Relaxed crystal structures

Cd3(BO3)N (R3m), relaxed in r2SCAN:
{"group": "R3m", "cell": {"a": 6.639, "c": 7.896}, "sites": [["Cd", "9b", 0.1659, 0.8341, 0], ["B", "3a", 0, 0, 0.5893], ["O", "9b", 0.1199, 0.8801, 0.5781], ["N", "3a", 0, 0, 0.1695]]}

LaCdON (R-3m), relaxed in r2SCAN:
{"group": "R-3m", "cell": {"a": 3.902, "c": 29.637}, "sites": [["La", "6c", 0, 0, 0.3869], ["Cd", "6c", 0, 0, 0.1975], ["O", "6c", 0, 0, 0.3031], ["N", "6c", 0, 0, 0.1118]]}

CdGaON (P-3m1), relaxed in r2SCAN:
{"group": "P-3m1", "cell": {"a": 3.275, "c": 11.589}, "sites": [["Cd", "1a", 0, 0, 0], ["Cd", "1b", 0, 0, 0.5], ["Ga", "2d", "1/3", "2/3", 0.2631], ["O", "2d", "1/3", "2/3", 0.1095], ["N", "2c", 0, 0, 0.3219]]}

CdGaON (P-3m1), relaxed in r2SCAN:
{"group": "P-3m1", "cell": {"a": 3.232, "c": 11.071}, "sites": [["Cd", "1a", 0, 0, 0], ["Cd", "1b", 0, 0, 0.5], ["Ga", "2d", "1/3", "2/3", 0.2773], ["O", "2d", "1/3", "2/3", 0.117], ["N", "2d", "2/3", "1/3", 0.3508]]}

Tl2CdO2 (R-3m), relaxed in r2SCAN:
{"group": "R-3m", "cell": {"a": 3.441, "c": 28.08}, "sites": [["Cd", "3a", 0, 0, 0], ["Tl", "6c", 0, 0, 0.2317], ["O", "6c", 0, 0, 0.3793]]}

Tl4CdO3 (R-3m), relaxed in r2SCAN:
{"group": "R-3m", "cell": {"a": 3.473, "c": 48.062}, "sites": [["Cd", "3a", 0, 0, 0], ["Tl", "6c", 0, 0, 0.2745], ["Tl", "6c", 0, 0, 0.1348], ["O", "6c", 0, 0, 0.3599], ["O", "3b", 0, 0, 0.5]]}

Tl2CdO2 (P-3m1), relaxed in r2SCAN:
{"group": "P-3m1", "cell": {"a": 3.438, "c": 9.323}, "sites": [["Cd", "1a", 0, 0, 0], ["Tl", "2d", "2/3", "1/3", 0.3066], ["O", "2d", "1/3", "2/3", 0.1384]]}

Tl2CdO2 (R-3m), relaxed in r2SCAN:
{"group": "R-3m", "cell": {"a": 3.434, "c": 29.835}, "sites": [["Cd", "3a", 0, 0, 0], ["Tl", "6c", 0, 0, 0.4293], ["O", "6c", 0, 0, 0.29]]}

Tl2CdO2 (P63mc), relaxed in r2SCAN:
{"group": "P6_3mc", "cell": {"a": 3.439, "c": 18.68}, "sites": [["Cd", "2b", "1/3", "2/3", 0.25], ["Tl", "2b", "2/3", "1/3", 0.403], ["Tl", "2a", 0, 0, 0.0971], ["O", "2a", 0, 0, 0.3191], ["O", "2b", "2/3", "1/3", 0.1809]]}
